Relaxed structures: AlN

The amount of Ru in AlN was varied, by putting it in place of one Al atom in cells of 54, 32 and 16 atoms. In each cell the atoms and the lattice relaxed.

Ru substituting for Al in AlN (F-43m), 3.7% Ru, spin-polarized, relaxed in PBEsol:
{"group": "F-43m", "cell": {"a": 13.166}, "sites": [["Al", "16e", 0.1666, 0.1666, 0.6666], ["Al", "16e", 0.1666, 0.1666, 0.3334], ["Al", "24f", 0, 0, 0.3334], ["Al", "48h", 0.0009, 0.1676, 0.8324], ["N", "4d", 0.25, 0.25, 0.75], ["N", "16e", 0.0833, 0.0833, 0.4167], ["N", "16e", 0.0878, 0.0878, 0.0878], ["N", "24g", 0.0834, 0.25, 0.25], ["N", "48h", 0.0835, 0.0835, 0.7498], ["Ru", "4a", 0, 0, 0]]}

Ru substituting for Al in AlN (F-43m), 3.7% Ru, spin-polarized, relaxed in r2SCAN (doubtful):
{"group": "F-43m", "cell": {"a": 13.163}, "sites": [["Al", "16e", 0.1666, 0.1666, 0.6666], ["Al", "16e", 0.1668, 0.1668, 0.3332], ["Al", "24f", 0, 0, 0.3334], ["Al", "48h", 0.0006, 0.1679, 0.8321], ["N", "4d", 0.25, 0.25, 0.75], ["N", "16e", 0.0834, 0.0834, 0.4166], ["N", "16e", 0.0904, 0.0904, 0.0904], ["N", "24g", 0.0833, 0.25, 0.25], ["N", "48h", 0.0834, 0.0834, 0.7498], ["Ru", "4a", 0, 0, 0]]}

Ru substituting for Al in AlN (F-43m), 6.25% Ru, spin-polarized, relaxed in PBEsol:
{"group": "I-43m", "cell": {"a": 8.791}, "sites": [["Al", "6b", 0, 0, 0.5], ["Al", "24g", 0.0018, 0.2516, 0.7484], ["N", "8c", 0.1318, 0.1318, 0.1318], ["N", "24g", 0.1245, 0.1245, 0.6246], ["Ru", "2a", 0, 0, 0]]}

Ru substituting for Al in AlN (F-43m), 6.25% Ru, spin-polarized, relaxed in r2SCAN (doubtful):
{"group": "I-43m", "cell": {"a": 8.798}, "sites": [["Al", "6b", 0, 0, 0.5], ["Al", "24g", 0.0013, 0.2522, 0.7478], ["N", "8c", 0.136, 0.136, 0.136], ["N", "24g", 0.1239, 0.1239, 0.6247], ["Ru", "2a", 0, 0, 0]]}

Ru substituting for Al in AlN (F-43m), 12.5% Ru, spin-polarized, relaxed in PBEsol:
{"group": "F-43m", "cell": {"a": 8.834}, "sites": [["Al", "4b", 0, 0, 0.5], ["Al", "24g", 0.0018, 0.25, 0.75], ["N", "16e", 0.1249, 0.1249, 0.6249], ["N", "16e", 0.1307, 0.1307, 0.1307], ["Ru", "4a", 0, 0, 0]]}

Ru substituting for Al in AlN (F-43m), 12.5% Ru, spin-polarized, relaxed in r2SCAN (doubtful: the run may have ended in a false, metastable or unconverged electronic or spin state):
{"group": "F-43m", "cell": {"a": 8.833}, "sites": [["Al", "4b", 0, 0, 0.5], ["Al", "24g", 0.0013, 0.25, 0.75], ["N", "16e", 0.125, 0.125, 0.625], ["N", "16e", 0.1317, 0.1317, 0.1317], ["Ru", "4a", 0, 0, 0]]}
